Relaxed crystal structures

Sc2Si (P4/mbm), relaxed in r2SCAN:
{"group": "P4/mbm", "cell": {"a": 6.337, "c": 3.209}, "sites": [["Sc", "4g", 0.1934, 0.6934, 0], ["Si", "2b", 0, 0, 0.5]]}

Sc2Si (P-62m), relaxed in r2SCAN:
{"group": "P-62m", "cell": {"a": 7.306, "c": 3.959}, "sites": [["Sc", "3f", 0.2547, 0, 0], ["Sc", "3g", 0.5902, 0, 0.5], ["Si", "2c", "1/3", "2/3", 0], ["Si", "1b", 0, 0, 0.5]]}

Sc2Si (I4/mmm), relaxed in r2SCAN:
{"group": "I4/mmm", "cell": {"a": 4.07, "c": 14.763}, "sites": [["Sc", "4c", 0, 0.5, 0], ["Sc", "4e", 0, 0, 0.3219], ["Si", "4e", 0, 0, 0.1342]]}

Sc2Si (P2/c), relaxed in r2SCAN:
{"group": "P2/c", "cell": {"a": 34.464, "b": 7.903, "c": 5.822, "beta": 90.98}, "sites": [["Sc", "2e", 0, 0.2422, 0.25], ["Si", "2e", 0, 0.606, 0.25], ["Sc", "4g", 0.048, 0.8791, 0.2551], ["Sc", "4g", 0.066, 0.5009, 0.0067], ["Si", "4g", 0.0782, 0.1972, 0.2566], ["Si", "4g", 0.12, 0.6972, 0.2634], ["Sc", "4g", 0.1322, -0.0009, 0.0133], ["Sc", "4g", 0.1502, 0.379, 0.2648], ["Sc", "4g", 0.1981, 0.7422, 0.2697], ["Si", "4g", 0.1983, 0.1058, 0.2705], ["Sc", "4g", 0.2463, 0.379, 0.2758], ["Sc", "4g", 0.2645, 0.0031, 0.0268], ["Si", "4g", 0.2761, 0.6975, 0.2734], ["Si", "4g", 0.3188, 0.1969, 0.2865], ["Sc", "4g", 0.3301, 0.4967, 0.0332], ["Sc", "4g", 0.3481, 0.8798, 0.2829], ["Sc", "4g", 0.3981, 0.2431, 0.2827], ["Si", "4g", 0.3945, 0.61, 0.2974], ["Sc", "4g", 0.4472, 0.8792, 0.2911], ["Sc", "4g", 0.4576, 0.5243, 0.0556], ["Sc", "2f", 0.5, 0.1935, 0.25]]}

Sc2Si (R-3), relaxed in r2SCAN:
{"group": "R-3", "cell": {"a": 7.876, "c": 81.785}, "sites": [["Sc", "18f", 0.242, 0, 0.0178], ["Si", "18f", 0.6056, 0, 0.0178], ["Sc", "18f", 0.758, 0, 0.0535], ["Si", "18f", 0.3945, 0, 0.0535], ["Sc", "18f", 0.2427, -0.0003, 0.089], ["Si", "18f", 0.6059, 0.0002, 0.0892], ["Sc", "18f", 0.7573, 0.0012, 0.1237], ["Si", "18f", 0.3955, -0.0025, 0.1254], ["Sc", "18f", 0.2207, 0.9697, 0.1576], ["Sc", "6c", 0, 0, 0.1894], ["Sc", "6c", 0, 0, 0.2259], ["Sc", "6c", 0, 0, 0.2618], ["Sc", "6c", 0, 0, 0.2976], ["Sc", "6c", 0, 0, 0.3333], ["Sc", "6c", 0, 0, 0.369], ["Sc", "6c", 0, 0, 0.4048], ["Sc", "6c", 0, 0, 0.4406], ["Sc", "6c", 0, 0, 0.478]]}

Sc2Si (Pmma), relaxed in r2SCAN:
{"group": "Pmma", "cell": {"a": 5.781, "b": 21.565, "c": 7.853}, "sites": [["Sc", "2e", 0.25, 0, 0.2411], ["Sc", "2f", 0.25, 0.5, 0.6654], ["Sc", "4g", 0, 0.2111, 0], ["Sc", "4g", 0, 0.4247, 0], ["Sc", "4h", 0, 0.1058, 0.5], ["Sc", "4k", 0.25, 0.0769, 0.8783], ["Sc", "4k", 0.25, 0.2407, 0.3788], ["Sc", "4k", 0.25, 0.3189, 0.7472], ["Sc", "4k", 0.25, 0.3895, 0.3844], ["Si", "2e", 0.25, 0, 0.6052], ["Si", "2f", 0.25, 0.5, 0.233], ["Si", "4k", 0.25, 0.1249, 0.1972], ["Si", "4k", 0.25, 0.1933, 0.6962], ["Si", "4k", 0.25, 0.3168, 0.1045]]}
